Relaxed structures: amorphous SiO2/HfO2 with an oxide layer of 50% Pa and 50% Ta

Each slab has the added oxide between SiO2 below and HfO2 above. Learned potentials melted, quenched and relaxed it. DFT then relaxed only its middle, for up to 12 steps.

A slab (Hf24O116Pa4Si24Ta4), relaxed in r2SCAN:
172
Lattice="10.5 0 0 0 10.5 0 0 0 30" pbc="T T F"
O 2.17 0.05 5.314
O 4.675 0.869 5.339
O 9.89 1.242 5.273
O 7.197 1.579 5.516
O 4.207 8.718 5.675
O 5.341 3.475 5.794
Si 3.661 10.243 5.944
Si 0.76 0.581 5.966
Si 5.706 1.906 6.059
O 4.379 6.017 6.053
O 2.787 3.875 6.155
Si 8.631 1.666 6.266
Si 4.265 4.461 6.508
Si 4.683 7.5 6.666
O 0.191 9.733 6.673
O 0.354 4.46 6.824
O 1.183 1.843 6.891
O 8.65 3.185 6.855
O 6.298 7.531 6.927
Si 1.56 3.396 7.103
O 8.454 5.859 7.23
O 8.646 0.603 7.509
Si 9.352 4.511 7.459
O 3.704 10.429 7.569
O 5.608 1.663 7.676
Si 7.62 7.162 7.814
O 8.622 8.437 7.811
Si 9.533 9.768 7.816
O 3.813 7.754 8.022
O 4.452 4.374 8.132
Si 4.726 0.668 8.599
O 2.054 3.38 8.648
O 9.582 4.357 9.055
Si 3.567 3.444 9.241
O 7.199 6.901 9.321
O 10.094 9.943 9.334
O 4.081 1.874 9.436
Si 4.139 8.5 9.443
O 5.152 9.836 9.428
O 2.42 6.13 9.97
O 2.76 9.046 10.201
O 5.976 4.924 10.447
O 4.872 7.436 10.396
Si 6.192 6.529 10.51
Si 9.733 4.788 10.601
O 10.225 6.304 10.704
O 3.451 3.696 10.864
Si 9.777 9.903 10.916
O 2.324 1.24 11.123
O 6.939 2.413 11.129
O 0.329 3.885 11.424
O 8.358 4.552 11.423
O 8.937 8.603 11.35
Si 2.371 10.163 11.374
O 8.874 0.639 11.453
Si 6.844 3.999 11.475
Pa 1.686 6.811 11.52
O 0.776 9.78 11.633
Si 3.101 2.475 11.889
O 6.924 6.918 11.898
Si 7.513 1.252 12.124
O 6.278 0.189 12.299
Si 8.186 7.708 12.483
O 3.576 9.921 12.467
O 4.373 1.875 12.704
O 3.361 6.542 12.776
O 6.131 4.194 12.89
Si 4.822 0.352 13.038
Si 0.767 3.836 12.998
O 2.112 2.953 13.057
O 9.321 6.901 13.316
O 1.156 5.33 13.474
O 1.353 8 13.511
O 7.932 1.87 13.567
O 7.659 8.701 13.667
O 10.183 3.12 13.929
Si 8.799 2.739 14.649
O 5.032 10.49 14.614
Pa 10.145 8.415 14.674
Hf 5.833 4.352 14.769
Pa 2.738 6.457 14.781
O 7.989 4.108 15.027
O 3.942 4.817 15.023
O 4.372 7.784 15.155
O 6.568 6.168 15.391
Pa 6.353 8.354 15.45
O 5.659 2.539 15.585
O 7.423 10.354 15.741
O 1 7.594 15.979
O 8.66 7.607 15.988
O 9.02 2.014 16.056
O 10.226 10.076 16.069
Hf 8.523 5.621 16.34
Ta 5.415 0.881 16.4
O 10.349 4.949 16.585
Ta 8.811 0.34 17.033
O 1.485 2.56 17.004
O 3.735 1.04 17.098
O 2.3 5.802 17.134
O 5.601 9.368 17.173
Ta 1.286 4.232 17.744
O 6.794 1.394 17.757
O 7.443 5.477 17.916
O 1.966 9.411 17.962
Hf 1.823 0.837 18.057
Hf 1.444 7.523 18.08
O 8.111 9.474 18.138
O 10.145 0.76 18.627
O 10.186 7.269 18.842
O 10.472 4.06 19.035
O 2.656 4.007 19.249
O 5.183 7.465 19.175
Hf 6.409 9.213 19.202
O 4.992 0.31 19.37
O 5.619 3.888 19.446
Hf 6.424 1.942 19.642
Hf 6.529 5.878 19.59
O 2.412 6.856 19.682
O 2.503 1.245 19.867
O 7.495 7.712 20.081
O 8.182 2.549 20.19
O 7.397 0.199 20.342
Hf 9.37 0.573 20.577
Hf 3.991 3.928 20.608
Hf 9.384 7.31 20.644
Hf 9.538 3.963 20.743
O 8.069 5.394 20.705
Hf 3.843 7.562 20.724
Ta 3.776 0.232 20.844
O 2.681 9.26 20.918
O 10.06 9.221 21.122
O 4.895 2.116 21.2
O 4.882 5.709 21.158
O 5.185 9.201 21.23
O 10.456 2.146 21.285
O 0.023 5.717 21.3
O 3.908 0.438 22.876
O 9.158 0.435 22.869
O 3.917 3.931 22.875
O 9.168 3.924 22.871
O 3.91 7.44 22.879
O 9.162 7.434 22.872
O 1.186 0.435 23.07
O 6.436 0.434 23.072
O 1.195 3.932 23.063
O 6.445 3.933 23.063
O 1.188 7.434 23.07
O 6.437 7.435 23.073
Hf 0.073 2.184 23.355
Hf 5.323 2.185 23.358
Hf 0.079 5.68 23.354
Hf 5.328 5.682 23.36
Hf 0.073 9.185 23.356
Hf 5.321 9.186 23.364
Hf 2.657 0.435 24.46
Hf 7.909 0.433 24.456
Hf 2.661 3.932 24.457
Hf 7.912 3.929 24.454
Hf 2.659 7.434 24.461
Hf 7.911 7.432 24.457
O 3.952 2.185 24.833
O 9.202 2.179 24.829
O 3.955 5.683 24.828
O 9.206 5.679 24.822
O 3.95 9.19 24.836
O 9.202 9.184 24.827
O 1.509 2.188 24.885
O 6.761 2.186 24.884
O 1.515 5.682 24.884
O 6.767 5.681 24.884
O 1.51 9.185 24.883
O 6.762 9.184 24.887

A slab (Hf24O116Pa4Si24Ta4), relaxed in r2SCAN:
172
Lattice="10.5 0 0 0 10.5 0 0 0 30" pbc="T T F"
O 2.688 8.373 5.409
O 5.634 8.903 5.448
O 8.114 7.74 5.506
O 8.917 5.226 5.741
O 0.233 7.231 5.73
O 9.83 2.774 5.953
O 2.514 5.866 6.079
Si 4.132 8.754 6.111
O 1.936 1.716 6.229
O 7.098 3.295 6.157
Si 9.237 6.753 6.169
Si 1.753 7.309 6.256
Si 7.04 8.724 6.253
O 4.581 2.198 6.418
O 4.945 4.82 6.399
Si 8.638 3.799 6.454
O 7.721 10.191 6.472
O 3.812 10.216 6.718
O 10.269 0.332 6.825
Si 0.407 1.832 6.78
Si 5.612 3.394 6.822
Si 3.354 1.25 6.93
Si 3.883 5.871 6.974
O 4.424 7.41 6.999
Si 8.854 0.055 7.584
O 9.16 6.843 7.792
O 6.888 8.104 7.774
O 1.863 7.658 7.876
O 8.757 3.938 8.081
O 0.353 2.418 8.319
O 8.46 1.379 8.434
O 5.71 3.415 8.427
O 3.043 1.366 8.498
O 3.432 5.638 8.529
Si 8.254 7.881 8.646
O 9.001 9.326 8.629
Si 9.342 2.672 8.912
Si 2.546 6.866 9.154
Si 5.661 2.799 9.939
O 3.489 7.942 9.988
Si 2.921 1.548 10.086
O 7.91 7.37 10.144
O 1.402 6.444 10.188
O 6.513 1.444 10.293
O 4.159 2.505 10.48
O 9.457 2.735 10.491
O 3.06 0.022 10.581
O 5.571 9.522 10.568
O 1.598 2.21 10.735
O 6.204 4.042 10.813
Si 3.994 9.228 10.835
Si 6.622 0.1 11.237
O 8.152 9.921 11.213
Si 0.155 2.22 11.471
O 9.762 5.943 11.542
Si 0.613 6.86 11.524
O 10.469 8.427 11.456
O 10.387 0.655 11.886
Si 9.604 9.771 11.962
Pa 8.133 7.048 12.289
Si 6.155 4.105 12.418
O 3.779 9.072 12.445
O 0.025 3.25 12.691
O 6.259 0.284 12.775
O 7.272 5.208 12.883
O 1.382 6.402 12.871
O 6.523 2.727 13.082
O 4.842 4.798 13.067
O 6.453 7.592 13.407
O 9.201 9.234 13.459
O 2.552 0.893 13.563
Si 3.287 9.939 13.703
Pa 0.293 4.872 14.088
O 9.36 6.264 14.086
Hf 5.577 6.095 14.353
O 2.175 8.937 14.375
Hf 6.15 1.391 14.458
O 1.528 3.17 14.731
O 4.529 10.273 14.724
Si 1.684 1.555 14.808
O 0.319 0.677 14.921
O 3.872 6.761 15.038
O 4.742 2.844 15.235
O 7.567 2.531 15.486
O 7.149 10.205 15.466
Pa 9.365 9.69 15.613
Ta 2.371 7.703 15.761
O 6.862 5.752 15.909
O 1.293 5.984 15.896
O 2.558 1.384 16.221
O 8.604 7.845 16.279
O 9.93 4.102 16.362
Hf 5.281 9.673 16.517
O 0.752 8.56 16.687
O 9.136 0.904 16.832
Ta 3.878 2.636 16.818
O 3.515 8.685 16.802
Ta 8.704 2.687 16.886
Si 7.42 6.914 16.859
O 5.425 1.135 16.99
O 2.966 4.28 17.067
O 6.159 7.955 17.083
Pa 1.053 4.876 17.842
O 10.287 6.454 18.35
O 10.196 2.567 18.48
O 7.604 2.733 18.472
O 7.691 6.605 18.459
O 2.272 6.679 18.464
O 4.796 2.893 18.636
O 2.184 2.493 18.66
O 4.96 9.786 18.667
O 10.181 10.081 18.691
Hf 0.876 8.285 18.763
O 7.387 9.944 18.791
O 2.111 10.097 18.794
Hf 6.15 1.15 19.012
Ta 0.84 1.107 19.199
O 5.083 6.275 19.182
Hf 6.092 8.004 19.232
O 10.145 4.611 20.02
Hf 8.942 6.274 20.081
Hf 3.479 2.805 20.163
Hf 8.845 3.025 20.208
Hf 3.467 6.545 20.165
O 9.949 8.117 20.227
Hf 3.569 9.897 20.218
Hf 8.784 9.882 20.201
O 4.737 1.124 20.457
O 2.683 4.66 20.516
O 10.078 1.197 20.617
O 7.509 1.254 20.638
O 2.16 8.22 20.579
O 2.19 1.182 20.721
O 7.675 4.655 20.68
O 7.501 8.113 20.689
O 4.674 8.258 20.652
O 3.437 2.932 22.323
O 8.688 2.924 22.326
O 3.443 6.424 22.323
O 8.692 6.426 22.323
O 3.442 9.922 22.326
O 8.691 9.923 22.325
O 0.912 2.925 22.521
O 6.162 2.925 22.52
O 0.918 6.427 22.515
O 6.167 6.426 22.522
O 0.915 9.925 22.521
O 6.166 9.924 22.517
Hf 2.028 1.175 22.81
Hf 7.28 1.175 22.809
Hf 2.031 4.676 22.807
Hf 7.279 4.675 22.809
Hf 2.035 8.176 22.809
Hf 7.284 8.175 22.81
Hf 4.692 2.925 23.907
Hf 9.942 2.924 23.909
Hf 4.696 6.425 23.909
Hf 9.949 6.425 23.905
Hf 4.699 9.923 23.907
Hf 9.946 9.923 23.909
O 0.592 1.174 24.336
O 3.402 1.181 24.278
O 5.842 1.173 24.332
O 8.651 1.176 24.282
O 0.593 4.675 24.33
O 3.399 4.678 24.284
O 5.841 4.674 24.334
O 8.652 4.678 24.28
O 0.599 8.174 24.332
O 3.408 8.174 24.283
O 5.848 8.176 24.335
O 8.658 8.176 24.283

A slab (Hf24O116Pa4Si24Ta4), relaxed in r2SCAN:
172
Lattice="10.5 0 0 0 10.5 0 0 0 30" pbc="T T F"
O 8.064 9.692 5.291
O 6.904 7.275 5.533
O 8.141 2.042 5.733
O 1.685 6.778 5.802
O 9.667 7.594 5.807
O 1.143 9.414 5.796
O 4.306 6.373 5.929
Si 8.178 8.204 5.997
O 1.596 1.596 6.11
O 2.412 4.269 6.17
Si 8.206 0.493 6.286
Si 0.683 7.931 6.33
O 10.346 3.455 6.485
Si 2.838 5.842 6.456
Si 5.647 7.048 6.585
Si 0.858 0.258 6.678
Si 1.409 3.101 6.743
O 9.749 0.4 6.8
Si 8.802 3.103 6.809
O 8.108 4.556 6.984
O 5.395 8.51 7.314
O 6.993 0.261 7.381
O 7.948 8.412 7.617
O 6.148 6.028 7.733
O 2.857 6.079 8.05
O 0.767 7.976 7.96
Si 6.639 9.309 8.049
O 8.52 2.298 8.206
O 1.36 10.481 8.201
O 1.627 2.932 8.33
Si 7.375 5.182 8.301
Si 0.899 9.18 9.051
O 6.852 3.969 9.235
O 8.463 5.989 9.171
Si 7.451 2.477 9.423
O 9.807 9.579 9.401
O 6.107 1.544 9.504
Si 3.039 5.748 9.637
O 6.952 9.338 9.633
Si 2.23 2.91 9.851
O 3.759 2.384 10.105
O 4.582 5.51 10.06
O 2.202 4.495 10.184
Si 8.49 9.305 10.293
O 2.44 6.946 10.529
O 1.577 9.248 10.503
Si 5.031 1.523 10.745
Si 8.327 6.382 10.732
O 8.306 2.35 10.776
O 1.176 2.244 10.914
O 8.8 7.876 10.943
O 6.782 6.332 11.162
O 4.254 0.168 11.263
Si 5.405 5.582 11.451
O 8.333 10.299 11.533
O 9.309 5.516 11.671
O 6.045 1.657 12.036
Ta 1.926 8.084 11.951
O 5.752 4.181 12.188
Ta 8.051 1.438 12.449
O 4.504 6.394 12.515
Ta 1.075 2.284 12.82
Si 4.404 10.17 12.805
O 2.953 2.258 12.899
O 0.293 7.979 12.881
O 3.113 9.112 12.911
O 5.688 9.189 12.943
O 9.939 1.343 13.045
O 2.064 6.321 13.132
O 0.626 3.994 13.226
Hf 10.49 5.848 13.155
O 8.021 3.178 13.408
Si 6.611 3.932 13.557
Si 3.556 6.04 13.785
O 7.369 0.36 14.013
O 7.777 8.041 14.016
O 6.879 5.434 14.131
Si 6.771 9.351 14.133
O 4.265 0.469 14.226
O 3.623 4.582 14.413
O 1.211 10.365 14.549
O 5.817 2.942 14.582
Hf 3.783 2.599 14.707
O 9.382 6.234 14.711
Si 7.775 6.573 14.818
O 3.849 7.239 14.829
O 1.693 2.292 15.169
Pa 10.329 8.946 15.416
O 6.022 9.104 15.586
Si 1.495 0.847 15.863
Pa 3.73 8.954 15.998
O 8.506 9.855 15.954
O 1.67 8.298 16.113
O 7.274 6.825 16.312
O 2.879 0.387 16.6
Pa 6.933 1.942 16.582
O 4.367 2.952 16.736
O 0.23 0.374 16.758
O 6.785 3.933 17.017
O 9.544 7.813 17.043
Hf 7.485 8.611 17.124
O 5.663 0.49 17.324
O 4.391 7.508 17.396
O 8.536 1.715 17.805
Pa 4.992 4.238 18.239
O 0.835 2.173 18.735
O 8.71 9.456 18.724
Hf 10.068 0.689 18.831
O 0.792 6.218 18.762
O 6.287 8.833 18.784
O 6.178 2.377 18.873
O 6.149 6.071 18.884
O 0.848 9.434 18.898
Hf 10.171 7.789 19.026
O 3.829 9.431 18.992
Hf 4.689 0.876 19.188
O 3.653 5.695 19.23
O 3.683 2.76 19.314
Ta 4.699 7.582 19.286
O 8.519 4.177 20.147
O 8.534 7.449 20.238
Hf 1.927 2.349 20.324
Hf 1.923 5.99 20.319
O 8.541 0.807 20.383
Hf 7.485 2.536 20.413
Hf 7.45 9.411 20.357
Hf 2.193 9.478 20.405
Hf 7.378 5.764 20.455
O 3.216 0.705 20.608
O 3.257 7.675 20.599
O 5.98 0.492 20.72
O 0.707 0.636 20.834
O 1.187 4.18 20.852
O 6.028 4.152 20.855
O 0.751 7.708 20.874
O 5.971 7.673 20.898
O 1.935 2.41 22.5
O 7.191 2.407 22.508
O 1.939 5.906 22.5
O 7.19 5.9 22.505
O 1.935 9.403 22.499
O 7.184 9.409 22.507
O 4.66 2.406 22.693
O 9.911 2.41 22.704
O 4.663 5.906 22.701
O 9.912 5.91 22.697
O 4.659 9.409 22.702
O 9.905 9.406 22.691
Hf 0.521 0.656 22.98
Hf 5.775 0.658 22.991
Hf 0.526 4.16 22.985
Hf 5.777 4.155 22.988
Hf 0.525 7.66 22.981
Hf 5.773 7.657 22.988
Hf 3.187 2.406 24.084
Hf 8.439 2.407 24.095
Hf 3.187 5.905 24.087
Hf 8.44 5.907 24.089
Hf 3.184 9.406 24.086
Hf 8.438 9.406 24.088
O 1.888 0.656 24.452
O 4.33 0.661 24.512
O 7.141 0.66 24.467
O 9.583 0.652 24.508
O 1.889 4.162 24.462
O 4.332 4.152 24.507
O 7.142 4.156 24.466
O 9.585 4.162 24.513
O 1.892 7.658 24.456
O 4.333 7.656 24.512
O 7.144 7.656 24.458
O 9.586 7.659 24.509

A slab (Hf24O116Pa4Si24Ta4), relaxed in r2SCAN:
172
Lattice="10.5 0 0 0 10.5 0 0 0 30" pbc="T T F"
O 3.106 8.949 5.287
O 0.48 10.253 5.316
O 5.95 8.423 5.438
O 4.925 0.256 5.768
O 8.492 9.428 5.875
O 8.967 1.576 6.016
Si 4.584 9.181 5.965
Si 1.683 9.349 6.01
O 7.892 6.78 6.113
Si 9.61 0.079 6.194
Si 7.364 8.308 6.282
O 0.907 7.991 6.403
O 6.48 2.259 6.531
O 8.209 4.13 6.706
O 10.202 5.732 6.826
Si 8.014 2.541 6.938
Si 5.309 1.259 6.971
Si 8.597 5.654 7.057
O 3.987 2.076 7.34
O 2.145 10.183 7.322
Si 0.682 6.831 7.482
O 4.511 8.769 7.559
O 10.131 0.107 7.752
O 2.105 6.207 7.853
O 7.072 8.589 7.865
O 5.833 0.377 8.234
Si 1.116 0.447 8.315
O 1.533 2.036 8.3
O 8.243 2.182 8.51
Si 3.064 2.583 8.538
Si 5.747 9.278 8.504
O 3.358 4.165 8.606
O 8.265 6.064 8.607
O 0.012 7.313 8.886
Si 2.675 5.5 9.173
Si 9.182 6.828 9.653
O 1 10.433 9.832
O 3.784 6.481 9.906
O 3.606 1.994 9.986
Si 7.68 2.122 10.003
O 5.327 8.676 9.957
O 6.144 2.651 10.129
O 1.619 5.183 10.317
O 8.344 7.974 10.383
O 7.743 0.603 10.588
O 2.752 8.789 10.581
Si 4.078 7.88 10.717
O 9.643 5.806 10.809
O 8.595 3.136 10.858
Si 4.9 2.037 10.977
Si 1.649 9.8 11.175
Si 0.558 5.459 11.472
O 5.357 0.593 11.572
Si 6.871 0.092 11.882
Si 7.752 7.745 11.874
O 2.228 0.541 12.024
O 0.37 3.952 12.045
O 0.582 9.007 12.126
O 6.846 9.021 12.148
O 6.974 6.37 12.178
O 4.576 2.906 12.313
Si 9.337 3.373 12.254
O 4.29 7.709 12.335
O 0.907 6.505 12.632
O 9.838 1.888 12.741
O 8.979 7.616 12.923
O 7.58 0.702 13.177
Pa 1.834 2.235 13.243
O 8.549 4.362 13.213
Si 0.072 7.84 13.152
Si 8.959 1.086 13.912
Si 4.959 3.06 13.961
Ta 7.266 5.651 13.972
O 5.88 4.403 14.118
Ta 4.273 8.15 14.251
O 9.905 10.395 14.365
O 3.434 3.228 14.455
O 6.13 7.11 14.608
O 2.589 8.784 14.621
O 5.189 9.681 14.58
O 2.142 0.858 14.737
O 5.657 1.848 14.695
O 0.92 3.142 14.666
O 0.118 7.989 14.747
O 8.653 2.172 15.005
O 8.304 6.062 15.539
Hf 0.929 9.846 15.516
O 4.065 6.956 15.883
Hf 5.547 0.488 16.184
O 1.194 6.283 16.387
Pa 2.212 2.526 16.599
O 0.552 1.014 16.732
Hf 9.818 7.065 16.675
O 3.32 4.364 16.828
O 3.904 1.294 16.894
O 7.401 0.49 17.015
Pa 6.204 7.222 16.995
Pa 8.957 2.341 17.109
O 7.495 3.489 17.133
O 5.161 9.103 17.143
Ta 2.81 6.123 17.184
O 8.022 8.214 17.184
O 0.291 8.832 17.229
O 0.41 3.704 17.286
O 5.391 5.965 18.357
O 9.742 6.117 18.44
O 3.061 7.645 18.433
O 2.042 2.66 18.799
Hf 7.554 9.843 18.825
O 5.689 0.359 18.933
O 9.306 0.601 18.857
O 2.066 5.387 18.897
O 2.349 10.322 19.032
O 9.354 3.323 19.182
Hf 4.189 9.359 19.182
Hf 0.388 9.568 19.238
Ta 0.648 3.984 19.276
O 6.263 8.214 19.253
O 9.03 8.605 19.645
Hf 9.433 6.767 20.33
O 0.845 7.92 20.293
Hf 2.428 1.463 20.446
Hf 5.685 6.551 20.389
Hf 2.487 6.708 20.408
Hf 5.739 1.641 20.532
O 4.051 2.606 20.5
Hf 9.144 1.781 20.566
O 7.382 2.711 20.631
O 7.598 5.946 20.747
O 4.115 7.963 20.66
O 7.575 0.149 20.809
O 0.652 2.73 20.775
O 0.486 5.371 20.828
O 4.076 0.087 20.918
O 0.499 0.199 20.902
O 4.074 5.438 20.916
O 2.31 1.318 22.546
O 5.811 1.318 22.549
O 9.312 1.319 22.549
O 2.312 6.57 22.555
O 5.811 6.566 22.552
O 9.315 6.57 22.552
O 2.315 4.042 22.744
O 5.814 4.039 22.746
O 9.315 4.043 22.749
O 2.315 9.291 22.747
O 5.815 9.289 22.744
O 9.313 9.291 22.746
Hf 0.564 5.157 23.037
Hf 4.065 5.156 23.034
Hf 7.564 5.154 23.034
Hf 0.563 10.405 23.03
Hf 4.065 10.403 23.029
Hf 7.565 10.405 23.032
Hf 2.314 2.567 24.132
Hf 5.813 2.567 24.135
Hf 9.314 2.567 24.135
Hf 2.313 7.82 24.14
Hf 5.813 7.818 24.136
Hf 9.313 7.819 24.136
O 0.563 1.272 24.502
O 4.063 1.272 24.5
O 7.564 1.271 24.506
O 0.563 6.524 24.51
O 4.065 6.522 24.508
O 7.564 6.523 24.505
O 0.567 3.713 24.559
O 4.064 3.713 24.559
O 7.562 3.713 24.561
O 0.563 8.966 24.559
O 4.065 8.964 24.56
O 7.562 8.964 24.56

A slab (Hf24O116Pa4Si24Ta4), relaxed in r2SCAN:
172
Lattice="10.5 0 0 0 10.5 0 0 0 30" pbc="T T F"
O 5.563 3.87 5.357
O 8.309 4.967 5.371
O 2.836 3.386 5.591
O 0.028 6.51 5.631
O 0.514 9.245 5.747
O 0.252 3.848 5.854
O 1.137 1.319 6.049
Si 7.028 4.199 6.059
Si 9.777 5.136 6.093
Si 4.324 3.213 6.233
O 6.629 0.207 6.251
O 9.182 0.542 6.27
O 7.637 2.713 6.267
Si 1.472 2.885 6.328
O 4.456 1.588 6.362
O 4.326 9.26 6.41
Si 0.607 7.782 6.461
Si 0.201 0.11 6.582
Si 5.103 0.162 6.803
Si 7.81 1.194 6.767
O 2.194 7.564 6.779
Si 3.623 8.075 7.35
O 6.644 5.121 7.354
O 4.559 6.758 7.563
O 4.365 4.037 7.656
O 9.522 5.233 7.68
O 10.154 7.907 7.784
O 1.792 2.909 7.919
Si 5.218 5.362 8.122
O 0.399 10.289 8.203
O 5.194 0.178 8.411
O 7.838 1.337 8.369
O 3.38 8.829 8.775
Si 10.381 8.952 9.016
Si 10.043 5.333 9.216
Si 0.691 2.618 9.281
O 10.105 3.77 9.539
O 8.94 9.596 9.547
Si 4.29 9.929 9.527
Si 8.681 0.726 9.638
O 10.137 1.434 9.679
O 5.54 5.335 9.703
O 0.984 5.791 9.867
O 8.938 6.26 9.923
O 4.36 3.043 10.134
O 3.36 0.526 10.236
O 0.824 8.652 10.249
O 1.769 2.555 10.457
Si 3.245 2.037 10.723
O 5.17 9.235 10.669
Si 4.646 4.522 10.773
O 3.331 5.417 10.917
O 7.832 1.028 11.007
O 7.138 7.642 11.133
Si 1.779 5.632 11.322
Si 8.495 6.815 11.368
Si 0.639 8.303 11.839
Si 6.048 8.571 11.825
O 9.595 7.818 12.005
O 1.631 7.061 12.072
O 5.307 4.205 12.242
O 3.448 2.185 12.331
O 8.246 5.527 12.315
O 1.391 4.478 12.379
Si 7.27 0.842 12.512
O 6.728 9.778 12.707
O 5.986 1.775 12.83
O 0.966 9.595 12.759
O 5.215 7.702 12.881
Si 4.795 2.84 13.062
O 8.316 0.872 13.717
Pa 1.774 3.205 14.144
O 7.71 7.502 14.181
O 10.291 2.82 14.324
Pa 7.542 5.31 14.277
O 4.108 3.255 14.432
O 3.157 7.403 14.364
Si 4.736 7.49 14.419
O 1.922 1.077 14.534
O 7.62 3.371 14.691
Ta 1.04 9.879 14.698
O 0.443 8.032 14.774
O 5.362 6.049 14.968
Pa 7.715 9.301 15.098
O 1.734 4.922 15.337
O 9.479 5.674 15.345
O 5.324 8.661 15.45
O 9.944 0.001 15.459
Hf 8.896 1.966 15.535
Hf 1.764 6.847 15.669
O 7.408 0.384 16.101
O 2.332 9.306 16.092
O 7.266 5.452 16.588
O 0.02 2.546 16.917
O 8.055 7.937 16.89
Hf 5.149 5.543 17.017
Ta 9.006 6.199 17.042
O 3.482 6.906 16.997
O 7.875 2.633 17.34
O 0.388 7.06 17.32
O 4.107 3.961 17.379
Pa 3.918 9.012 17.503
O 3.611 0.413 18.333
O 9.41 4.705 18.403
O 5.654 7.06 18.405
O 5.865 9.671 18.509
Ta 0.284 3.133 18.612
O 1.879 4.319 18.672
O 9.083 9.585 18.729
O 5.507 2.105 18.833
O 6.141 4.6 18.757
O 2.063 8.953 18.803
Hf 3.552 2.819 18.956
Ta 7.218 2.95 19.006
O 8.969 7.058 18.951
Hf 0.194 8.294 18.97
Hf 7.266 8.25 18.983
O 1.612 1.827 19.213
O 9.396 2.126 19.488
Hf 5.44 0.399 20.143
O 3.69 6.692 20.146
Hf 2.348 0.067 20.154
Hf 5.471 5.809 20.243
Hf 8.956 0.318 20.278
O 7.234 1.442 20.347
Hf 2.117 5.547 20.28
Hf 9.113 5.574 20.33
O 0.516 6.829 20.319
O 7.207 6.782 20.526
O 3.788 1.509 20.614
O 3.857 4.168 20.558
O 0.362 9.772 20.62
O 7.659 4.115 20.659
O 0.27 4.235 20.691
O 3.971 9.457 20.694
O 7.358 9.464 20.683
O 2.122 0.107 22.332
O 5.627 0.104 22.331
O 9.125 0.108 22.332
O 2.131 5.357 22.345
O 5.63 5.356 22.345
O 9.132 5.361 22.351
O 2.126 2.83 22.537
O 5.629 2.829 22.534
O 9.128 2.833 22.54
O 2.13 8.077 22.529
O 5.628 8.075 22.53
O 9.129 8.08 22.538
Hf 0.379 3.948 22.833
Hf 3.878 3.945 22.826
Hf 7.378 3.947 22.831
Hf 0.38 9.195 22.814
Hf 3.879 9.193 22.812
Hf 7.377 9.193 22.816
Hf 2.125 1.355 23.92
Hf 5.626 1.355 23.919
Hf 9.125 1.355 23.921
Hf 2.132 6.611 23.927
Hf 5.629 6.609 23.928
Hf 9.131 6.612 23.934
O 0.374 0.06 24.289
O 3.877 0.062 24.283
O 7.375 0.06 24.288
O 3.876 2.503 24.349
O 0.386 5.314 24.309
O 3.882 5.314 24.3
O 7.379 5.314 24.306
O 0.383 7.758 24.347
O 3.88 7.759 24.348
O 7.377 7.757 24.349
O 0.376 2.502 24.354
O 7.375 2.502 24.353
